Relaxed point defects in MgZn4S5 (I-4)

Each is one defect in a periodic cell, named by the atoms that it adds and removes. Nearby atoms may have rearranged, and its site needn't be the most stable one. Unless it was free, the lattice is the bulk crystal's, which may come from another functional.

Mg in place of one S atom (Mg6S24Zn20, charge +3, atomic moments summing to 0.3 μB), relaxed in r2SCAN+rVV10:
50
Lattice="0 8.5729 -5.428 8.5729 0 -5.428 -4.2864 -4.2864 -8.1421" pbc="T T T"
Zn 1.631 3.381 -16.316
S 4.212 -0.001 -14.998
S 2.486 5.086 -14.962
S 0.861 1.724 -14.916
Zn 2.558 0.875 -13.609
Zn -0.876 2.528 -13.638
Mg 4.276 4.278 -13.549
S 1.739 -0.913 -12.355
S -1.794 0.877 -12.319
S 0.005 4.21 -12.266
S 3.37 2.498 -12.195
S 5.181 6.007 -12.151
Mg 5.801 -1.242 -11.135
Mg -0.035 -0.017 -10.961
Zn -3.467 1.658 -10.955
Zn 5.088 1.801 -10.884
Zn 1.704 3.383 -10.863
Zn 6.896 5.136 -10.856
Zn 3.444 6.84 -10.862
Zn 2.944 -1.606 -10.621
Zn -1.358 4.79 -10.608
S 6.044 3.398 -9.581
S 2.485 5.15 -9.589
S -0.853 -1.809 -9.503
S 4.309 -0.053 -9.548
S 0.866 1.696 -9.49
S -2.57 3.275 -9.507
S 7.665 6.838 -9.46
Zn -2.466 -0.587 -8.569
Zn -0.8 2.577 -8.168
Zn 7.7 2.563 -8.222
Mg 4.262 4.265 -8.185
Zn 0.833 -2.628 -8.124
Zn 2.513 0.872 -8.109
Zn 0.932 5.928 -8.1
Zn 5.971 -0.872 -8.002
S 1.809 -0.944 -6.894
S 1.746 7.7 -6.864
S -1.781 0.768 -6.804
S 6.819 0.913 -6.849
S 3.387 2.501 -6.775
S -0.019 4.261 -6.815
Zn 5.085 1.632 -5.468
Zn 1.696 3.418 -5.471
Mg -0.046 8.496 -5.504
Mg 0.168 -0.005 -5.441
S -0.954 -1.774 -4.091
S 4.266 -0.03 -4.1
S 0.894 1.772 -4.043
Zn 2.58 0.827 -2.779

Mg in place of one S atom (Mg6S24Zn20, charge -3, atomic moments summing to 0.5 μB), relaxed in r2SCAN+rVV10:
50
Lattice="0 8.5729 -5.428 8.5729 0 -5.428 -4.2864 -4.2864 -8.1421" pbc="T T T"
Mg 4.336 4.34 -18.866
Zn 1.664 3.494 -16.275
S 2.496 5.26 -15.087
S 0.728 1.735 -15.049
S 4.282 0.043 -14.89
Zn 2.445 0.949 -13.739
Zn -0.897 2.571 -13.616
Mg 4.249 4.48 -13.628
S 1.609 -0.722 -12.36
S 3.225 2.666 -12.36
S -1.911 0.911 -12.332
S -0.139 4.358 -12.34
S 5.154 -2.434 -12.074
S 5.275 6.005 -12.057
Zn 1.555 3.584 -11.023
Mg -0.185 0.023 -10.942
Zn 3.471 6.817 -10.863
Zn -3.482 1.743 -10.818
Zn 6.891 5.032 -10.773
Zn -1.71 5.23 -10.836
Mg 2.833 0.85 -10.737
Zn 5.463 0.943 -10.265
Zn 4.184 -1.191 -10.018
S 0.789 1.845 -9.694
S -2.56 3.455 -9.551
S 2.56 5.097 -9.562
S -0.939 -1.737 -9.479
S 6.105 3.277 -9.517
S -0.802 6.747 -9.354
S 7.657 6.814 -9.424
Zn 0.889 -2.55 -8.218
Zn 5.812 -0.669 -8.233
Zn -0.836 2.613 -8.215
Mg 4.271 4.075 -8.195
Zn -2.582 -0.819 -8.056
Zn 3.349 0.161 -8.149
Zn 7.736 2.584 -8.059
Zn 0.921 5.916 -8.141
S -1.635 0.928 -6.915
S 3.328 2.37 -6.795
S 0.012 4.25 -6.788
S 1.712 7.693 -6.839
S 1.713 -0.988 -6.727
S 6.897 0.911 -6.7
Zn 5.12 1.75 -5.465
Zn 1.709 3.346 -5.487
Mg -0.049 -0.05 -5.384
S 4.256 0.025 -4.097
S 0.874 1.746 -4.003
Zn 2.581 0.846 -2.716

Zn in place of one S atom (Mg5S24Zn21, charge +4), relaxed in r2SCAN+rVV10:
50
Lattice="0 8.5729 -5.428 8.5729 0 -5.428 -4.2864 -4.2864 -8.1421" pbc="T T T"
Zn 1.602 3.371 -16.319
S 4.214 -0.034 -14.998
S 2.481 5.071 -14.992
S 0.85 1.717 -14.916
Zn 2.551 0.846 -13.64
Zn -0.866 2.515 -13.618
Mg 4.262 4.279 -13.58
S 1.759 -0.935 -12.372
S -1.801 0.872 -12.314
S -0.009 4.223 -12.281
S 3.334 2.496 -12.249
S 5.172 5.96 -12.132
Mg -0.029 -0.044 -10.993
Zn -3.468 1.63 -10.949
Zn 5.041 1.904 -10.934
Zn 1.688 3.371 -10.899
Zn 3.45 6.826 -10.85
Zn 6.877 5.098 -10.82
Zn 6.051 -0.696 -10.725
Zn 2.901 -1.595 -10.597
Zn -1.304 4.773 -10.574
S 4.249 -0.035 -9.565
S 6.056 3.363 -9.559
S 2.488 5.117 -9.614
S -0.856 -1.817 -9.512
S 0.849 1.693 -9.513
S -2.58 3.278 -9.527
S 7.639 6.786 -9.427
Zn -2.42 -0.516 -8.623
Zn 0.835 -2.638 -8.153
Zn 7.733 2.53 -8.223
Zn -0.77 2.678 -8.234
Mg 4.273 4.264 -8.193
Zn 2.411 0.945 -8.027
Zn 1.077 5.859 -8.023
Zn 5.852 -0.877 -7.934
S 1.859 -0.975 -6.933
S 6.77 0.906 -6.877
S 1.781 7.692 -6.876
S -1.76 0.776 -6.826
S 3.387 2.526 -6.763
S -0.021 4.271 -6.795
Mg -0.193 8.216 -5.704
Mg 0.26 -0.051 -5.465
Zn 5.069 1.624 -5.456
Zn 1.695 3.413 -5.451
S -0.972 -1.784 -4.093
S 4.255 -0.04 -4.109
S 0.896 1.746 -4.061
Zn 2.583 0.836 -2.791

Zn in place of one S atom (Mg5S24Zn21, charge -2), relaxed in r2SCAN+rVV10:
50
Lattice="0 8.5729 -5.428 8.5729 0 -5.428 -4.2864 -4.2864 -8.1421" pbc="T T T"
Zn 1.668 3.436 -16.286
S 2.451 5.23 -15.063
S 0.822 1.711 -14.967
S 4.289 0.018 -14.913
Mg 4.304 4.489 -13.697
Zn 2.553 0.911 -13.614
Zn -0.846 2.541 -13.571
S 1.554 -0.82 -12.426
S 3.375 2.694 -12.386
S -1.819 0.837 -12.311
S -0.054 4.249 -12.195
S 5.239 5.983 -12.033
S 5.137 -2.312 -11.946
Zn 5.116 1.624 -11.191
Mg -0.066 0.036 -10.853
Zn 1.74 3.428 -10.917
Zn -3.426 1.698 -10.84
Zn 6.947 5.092 -10.764
Zn -1.686 5.249 -10.817
Zn 3.429 6.808 -10.838
Zn 2.951 -1.142 -10.608
Zn 4.702 0.097 -9.562
S 6.106 3.332 -9.574
S -2.51 3.442 -9.584
S 0.946 1.773 -9.535
S 2.555 5.11 -9.508
S -0.916 -1.77 -9.443
S 7.711 6.845 -9.414
S -0.841 6.798 -9.307
Zn 2.579 0.204 -8.428
Zn -0.73 2.689 -8.276
Mg 4.304 4.098 -8.168
Zn 0.822 -2.668 -8.134
Zn -2.595 -0.833 -8.081
Zn 7.725 2.57 -8.12
Zn 0.92 5.984 -8.103
Mg -4.139 -4.157 -7.907
Zn 5.972 -0.767 -7.879
S -1.593 0.976 -7.033
S 3.338 2.269 -6.902
S 0.055 4.286 -6.768
S 1.764 7.716 -6.765
S 1.632 -1.031 -6.691
S 7 0.94 -6.631
Zn 5.087 1.645 -5.529
Zn 1.769 3.301 -5.522
Mg -0.141 -0.001 -5.36
S 4.259 -0.019 -4.088
S 0.897 1.737 -4.015
Zn 2.591 0.835 -2.705

Zn in place of one S atom (Mg5S24Zn21, charge -4), relaxed in r2SCAN+rVV10:
50
Lattice="0 8.5729 -5.428 8.5729 0 -5.428 -4.2864 -4.2864 -8.1421" pbc="T T T"
Zn 1.616 3.37 -16.295
S 2.409 5.14 -15.089
S 0.812 1.653 -14.953
S 4.319 0.068 -14.892
Zn -0.858 2.55 -13.608
Mg 4.225 4.517 -13.628
Zn 2.556 0.889 -13.531
S 1.732 -0.917 -12.372
S 3.383 2.673 -12.355
S -0.014 4.263 -12.286
S -1.78 0.921 -12.207
S 5.205 6.105 -12.136
Zn 1.719 3.378 -10.953
Mg 0.115 0.03 -10.884
Zn -1.628 5.2 -10.877
Zn 6.836 5.195 -10.859
Zn 3.444 6.772 -10.859
Zn -3.45 1.765 -10.824
Zn 3.875 -1.674 -10.54
Zn 5.481 1.379 -10.483
Zn 3.294 0.591 -10.116
S -2.608 3.51 -9.575
S -0.87 -1.727 -9.504
S 0.777 1.865 -9.514
S 6.189 3.475 -9.499
S 2.568 5.071 -9.542
S -0.895 6.742 -9.365
S 7.694 6.868 -9.446
Zn 5.176 -0.462 -8.79
Zn 0.866 -2.586 -8.176
Zn -0.888 2.707 -8.227
Mg 4.274 4.06 -8.174
Zn 0.876 5.929 -8.217
Zn -2.54 -0.796 -8.128
Zn 7.73 2.601 -8.013
Zn 3.107 0.418 -7.774
S -3.29 -2.574 -6.866
S -1.655 0.962 -6.925
S 1.768 7.653 -6.879
S 6.818 0.877 -6.848
S -0.008 4.319 -6.751
S 1.608 -1.013 -6.642
S 3.26 2.526 -6.636
Zn 5.137 1.713 -5.514
Mg -0.155 -0.035 -5.305
Zn 1.638 3.467 -5.347
S 4.246 -0.02 -4.112
S 0.859 1.752 -3.972
Zn 2.61 0.852 -2.726
Mg -0.019 0.017 -0.069

Zn in place of one S atom (Mg5S24Zn21, charge -3, atomic moments summing to 0.5 μB), relaxed in r2SCAN+rVV10:
50
Lattice="0 8.5729 -5.428 8.5729 0 -5.428 -4.2864 -4.2864 -8.1421" pbc="T T T"
Zn 1.647 3.407 -16.278
S 2.413 5.213 -15.084
S 0.813 1.669 -14.972
S 4.291 0.011 -14.909
Mg 4.282 4.566 -13.714
Zn 2.557 0.899 -13.609
Zn -0.829 2.535 -13.57
Mg -4.132 4.358 -13.42
S 1.594 -0.84 -12.421
S 3.371 2.716 -12.431
S -1.809 0.882 -12.244
S -0.024 4.253 -12.225
S 5.209 -2.418 -12.072
S 5.236 5.975 -11.997
Zn 5.011 1.604 -11.126
Mg -0.004 0.036 -10.853
Zn 1.753 3.415 -10.94
Zn 3.4 6.844 -10.87
Zn -3.436 1.723 -10.797
Zn -1.664 5.233 -10.848
Zn 6.959 5.106 -10.732
Zn 3.068 -1.175 -10.602
S 6.139 3.343 -9.563
S -2.535 3.476 -9.564
S -0.907 -1.76 -9.478
Zn 4.644 0.102 -9.487
S 0.883 1.826 -9.535
S 2.6 5.092 -9.547
S 7.72 6.858 -9.4
S -0.784 6.741 -9.322
Zn 2.596 0.373 -8.404
Zn -0.781 2.695 -8.239
Mg 4.307 4.046 -8.181
Zn 0.827 -2.625 -8.144
Zn -2.574 -0.836 -8.094
Zn 7.714 2.549 -8.095
Zn 0.968 5.923 -8.137
Zn 5.975 -0.855 -7.949
S -1.645 0.982 -7.002
S 3.285 2.359 -6.802
S 1.794 7.671 -6.809
S 1.602 -0.988 -6.698
S 6.973 0.9 -6.652
S 0.051 4.294 -6.747
Zn 5.084 1.664 -5.54
Zn 1.748 3.367 -5.431
Mg -0.186 -0.007 -5.345
S 4.262 -0.018 -4.102
S 0.881 1.724 -3.995
Zn 2.599 0.829 -2.719

One interstitial Zn atom (Mg10S50Zn41, charge +2), relaxed in r2SCAN+rVV10:
101
Lattice="-8.5729 -8.5729 -5.428 -12.8593 4.2864 -2.714 8.5729 0 -10.8561" pbc="T T T"
Zn -10.289 -3.53 -16.355
Zn -3.425 -6.864 -16.295
Zn -6.862 -5.168 -16.27
S -2.509 -5.181 -14.981
S -14.605 -3.386 -14.96
S -6.005 -3.416 -14.986
S 0.906 -6.794 -14.855
S -11.078 -5.165 -14.943
S -9.439 -1.721 -14.869
Zn -9.416 -6.016 -13.55
Zn -0.859 -5.985 -13.572
Mg -12.87 -4.306 -13.553
Mg -4.258 -4.311 -13.558
Zn -7.659 -2.768 -13.565
Zn 0.857 -2.588 -13.586
Zn -8.559 -0.004 -13.552
Zn -11.328 -0.904 -13.548
Zn -2.557 -0.851 -13.549
Zn -5.799 0.898 -13.538
S 1.745 -0.877 -12.276
S -1.754 0.899 -12.256
S -17.136 -4.28 -12.185
S -8.579 -4.323 -12.175
S -0.022 -4.265 -12.222
S 5.172 -2.568 -12.152
S -3.397 -2.521 -12.16
S -6.845 -0.879 -12.243
S -10.283 0.876 -12.247
S -5.161 -6.051 -12.141
S -11.974 -2.56 -12.13
S -5.151 2.56 -12.121
Zn -3.427 -6.888 -10.838
Zn -6.86 -5.168 -10.831
Zn -15.444 -5.15 -10.843
Zn -10.266 -3.46 -10.821
Zn -1.709 -3.441 -10.831
Zn -13.729 -1.709 -10.846
Zn 3.394 -1.523 -10.847
Mg 0.001 0.018 -10.85
Zn -3.399 1.705 -10.84
Zn -6.867 3.448 -10.811
Zn -5.012 -1.747 -10.725
Mg -8.564 -0.005 -10.636
S -11.092 -5.194 -9.533
S -2.522 -5.178 -9.54
S -14.604 -3.416 -9.548
S -6.054 -3.409 -9.535
S -0.873 -1.762 -9.454
S -12.837 -0.024 -9.499
S -4.26 0.024 -9.471
S 4.315 0.032 -9.461
S -7.67 -6.827 -9.433
S -9.477 -1.811 -9.391
S -7.652 1.797 -9.387
S 0.899 1.755 -9.429
Zn -16.278 -2.608 -8.173
Zn -5.974 -7.728 -8.121
Zn -9.414 -5.997 -8.144
Mg -21.406 -4.269 -8.13
Mg -12.848 -4.291 -8.133
Mg -4.282 -4.301 -8.13
Zn -7.714 -2.619 -8.107
Zn 0.771 -2.548 -8.054
Zn -11.167 -0.861 -8.098
Zn -2.571 -0.865 -8.114
Zn -5.955 0.856 -8.095
Zn 2.594 0.867 -8.11
Zn -9.415 2.605 -8.096
S -15.334 -0.913 -6.872
S -10.325 -7.702 -6.819
S -17.11 -4.288 -6.78
S -8.576 -4.312 -6.774
S -6.814 -0.889 -6.841
S 1.789 -0.895 -6.823
S -10.321 0.884 -6.826
S -1.752 0.87 -6.818
S -13.739 -6.053 -6.731
S -5.167 -6.054 -6.724
S -11.959 -2.54 -6.714
S -3.389 -2.537 -6.731
S -5.153 2.516 -6.703
Zn -5.138 -1.69 -5.459
Zn -6.874 -5.147 -5.445
Zn -10.251 -3.433 -5.415
Zn -1.676 -3.44 -5.448
Zn -13.69 -1.701 -5.436
Mg -8.562 0 -5.417
Mg 0.019 -0.007 -5.416
Zn -11.975 1.704 -5.426
Zn -3.419 1.684 -5.413
S -6.073 -3.381 -4.158
S -12.819 -0.014 -4.078
S -4.293 -0.02 -4.068
S -11.089 3.395 -4.106
S -9.453 -1.759 -4.011
S -0.875 -1.786 -4.017
S -7.676 1.759 -4.011
Mg -4.273 -4.287 -2.903
Zn -2.536 -0.775 -2.793
Zn -5.973 0.869 -2.717
Zn -9.411 2.595 -2.718

One Mg vacancy (Mg9S50Zn40, charge -2), relaxed in r2SCAN+rVV10:
99
Lattice="-8.5729 -8.5729 -5.428 -12.8593 4.2864 -2.714 8.5729 0 -10.8561" pbc="T T T"
S -8.595 -4.302 -17.639
Zn -10.362 -3.413 -16.351
Zn -3.338 -6.934 -16.349
Zn -6.886 -5.134 -16.304
S 0.831 -6.935 -14.964
S -11.1 -5.18 -14.988
S -2.526 -5.19 -14.983
S -14.623 -3.396 -14.996
S -6.042 -3.396 -14.984
S -9.466 -1.777 -14.894
Zn -0.779 -6.038 -13.658
Zn -9.439 -5.973 -13.585
Mg -12.867 -4.291 -13.598
Mg -4.275 -4.297 -13.581
Mg 4.278 -4.281 -13.566
Zn -7.721 -2.582 -13.582
Zn 0.861 -2.603 -13.582
Zn -11.157 -0.854 -13.592
Zn -2.601 -0.829 -13.576
Zn -5.937 0.951 -13.508
S -6.807 -0.875 -12.278
S 1.76 -0.888 -12.269
S -10.328 0.887 -12.268
S -1.767 0.895 -12.265
S -5.178 -6.047 -12.16
S -17.161 -4.28 -12.204
S -8.575 -4.282 -12.211
S -0.004 -4.301 -12.229
S -11.971 -2.53 -12.174
S -3.404 -2.522 -12.167
S 5.184 -2.53 -12.165
S -5.117 2.639 -12.249
Zn -3.426 -6.897 -10.872
Zn -15.473 -5.151 -10.851
Zn -1.689 -3.438 -10.872
Zn -13.714 -1.708 -10.863
Zn -5.15 -1.681 -10.862
Zn 3.458 -1.685 -10.869
Mg -8.559 0.005 -10.857
Mg -0.009 0.01 -10.871
Zn -3.508 1.75 -10.935
Zn -6.789 3.406 -10.931
Zn -6.891 -5.157 -10.834
Zn -10.275 -3.441 -10.841
S -2.528 -5.175 -9.552
S -11.088 -5.184 -9.538
S -14.626 -3.408 -9.547
S -6.049 -3.399 -9.547
S -0.892 -1.76 -9.453
S -12.866 -0.002 -9.502
S -4.284 0.014 -9.512
S 4.298 0 -9.5
S -7.676 1.773 -9.461
S 0.888 1.762 -9.451
S -7.685 -6.815 -9.428
S -9.465 -1.756 -9.445
Zn 0.856 -2.593 -8.151
Zn 2.606 0.846 -8.153
Zn -5.982 0.854 -8.152
Zn -6.035 -7.799 -8.062
Zn -9.456 -6.074 -8.067
Mg -12.858 -4.302 -8.14
Mg -4.298 -4.303 -8.132
Zn -16.328 -2.614 -8.141
Zn -7.73 -2.61 -8.128
Zn -11.17 -0.846 -8.124
Zn -2.606 -0.847 -8.144
Zn -9.413 2.588 -8.142
S -10.218 -7.749 -6.751
S -8.568 -4.303 -6.783
S -15.398 -0.899 -6.84
S -6.819 -0.885 -6.834
S 1.759 -0.889 -6.831
S -10.347 0.898 -6.83
S -1.76 0.887 -6.83
S -13.735 -6.057 -6.722
S -5.188 -6.054 -6.732
S -11.968 -2.534 -6.732
S -3.396 -2.532 -6.735
S -5.177 2.527 -6.735
Zn -6.926 -5.242 -5.366
Zn -10.253 -3.458 -5.418
Zn -1.692 -3.428 -5.399
Zn -13.709 -1.672 -5.432
Zn -5.143 -1.698 -5.424
Mg -8.582 0.016 -5.425
Mg -0.001 -0.002 -5.401
Zn -3.44 1.692 -5.416
Zn -11.981 1.778 -5.355
S -6.052 -3.414 -4.139
S -12.869 0.01 -4.07
S -4.277 -0.011 -4.064
S -9.46 -1.759 -4.022
S -0.89 -1.765 -4.004
S -7.701 1.765 -4.003
S -11.222 3.453 -4.037
Zn -9.533 2.637 -2.775
Zn -5.973 0.863 -2.719
Zn -2.544 -0.781 -2.636

One Zn vacancy (Mg10S50Zn39, charge -2), relaxed in r2SCAN+rVV10:
99
Lattice="-8.5729 -8.5729 -5.428 -12.8593 4.2864 -2.714 8.5729 0 -10.8561" pbc="T T T"
S -8.575 -4.287 -17.631
Zn -3.407 -6.87 -16.297
Zn -6.884 -5.132 -16.295
Zn -10.348 -3.411 -16.33
S -11.096 -5.184 -14.972
S -2.517 -5.174 -14.979
S -14.629 -3.382 -14.979
S -6.043 -3.399 -14.978
S 0.931 -6.748 -14.908
S -9.461 -1.766 -14.889
Zn -9.429 -5.975 -13.571
Zn -0.774 -6.011 -13.634
Mg -12.867 -4.285 -13.588
Mg -4.273 -4.295 -13.579
Zn -7.73 -2.585 -13.591
Zn 0.925 -2.626 -13.648
Zn -11.173 -0.853 -13.605
Zn -2.577 -0.86 -13.585
Zn -5.983 0.866 -13.58
S -6.808 -0.885 -12.27
S 1.747 -0.881 -12.265
S -10.338 0.89 -12.279
S -1.764 0.894 -12.272
S -5.176 -6.045 -12.157
S -17.156 -4.306 -12.22
S -8.569 -4.281 -12.21
S -0.006 -4.272 -12.227
S 5.163 -2.55 -12.181
S -11.976 -2.522 -12.178
S -3.402 -2.526 -12.166
S -5.167 2.546 -12.189
Zn -15.453 -5.131 -10.855
Zn -10.273 -3.425 -10.852
Zn -1.688 -3.44 -10.863
Zn -13.734 -1.703 -10.876
Zn 3.43 -1.692 -10.884
Mg -8.576 0.001 -10.869
Mg -0.008 0.003 -10.862
Zn -3.443 1.706 -10.87
Zn -6.86 3.448 -10.862
Zn -3.436 -6.888 -10.845
Zn -6.882 -5.143 -10.823
Zn -5.148 -1.712 -10.849
S -11.091 -5.178 -9.561
S -2.551 -5.158 -9.546
S -14.605 -3.408 -9.547
S -6.053 -3.396 -9.535
S -9.461 -1.749 -9.459
S -12.877 -0.006 -9.502
S -4.29 0.001 -9.505
S 4.291 -0.002 -9.509
S -7.677 1.759 -9.465
S -7.676 -6.824 -9.44
S -0.892 -1.756 -9.445
S 0.888 1.759 -9.447
Zn -16.367 -2.582 -8.213
Zn 0.848 -2.604 -8.151
Zn -9.424 2.583 -8.159
Zn -5.933 -7.658 -8.078
Zn -9.385 -5.904 -8.106
Mg -12.84 -4.282 -8.145
Mg -4.343 -4.349 -8.07
Zn -7.769 -2.663 -8.088
Zn -11.173 -0.867 -8.143
Zn -2.61 -0.869 -8.125
Zn -5.991 0.834 -8.127
Zn 2.603 0.857 -8.146
S -10.318 -7.678 -6.845
S -15.405 -0.91 -6.843
S -6.813 -0.899 -6.843
S 1.755 -0.888 -6.847
S -10.331 0.88 -6.842
S -1.751 0.878 -6.836
S -13.741 -6.043 -6.738
S -5.238 -6.039 -6.679
S -8.508 -4.324 -6.744
S -11.971 -2.524 -6.726
S -3.42 -2.526 -6.728
S -5.176 2.524 -6.742
Zn -10.191 -3.481 -5.49
Mg -8.523 -8.479 -5.395
Zn -1.728 -3.447 -5.418
Zn -5.187 -1.756 -5.359
Zn -13.725 -1.688 -5.449
Mg -8.567 -0.025 -5.428
Mg 0.004 0 -5.413
Zn -12.002 1.703 -5.431
Zn -3.43 1.696 -5.432
S -6.089 -3.456 -4.19
S -12.859 -0.001 -4.075
S -4.281 0.009 -4.077
S -11.105 3.399 -4.129
S -9.466 -1.777 -4.026
S -0.899 -1.767 -4.019
S -7.684 1.757 -4.026
Mg -4.37 -4.274 -2.791
Zn -2.601 -0.844 -2.693
Zn -5.974 0.85 -2.713
Zn -9.429 2.616 -2.725
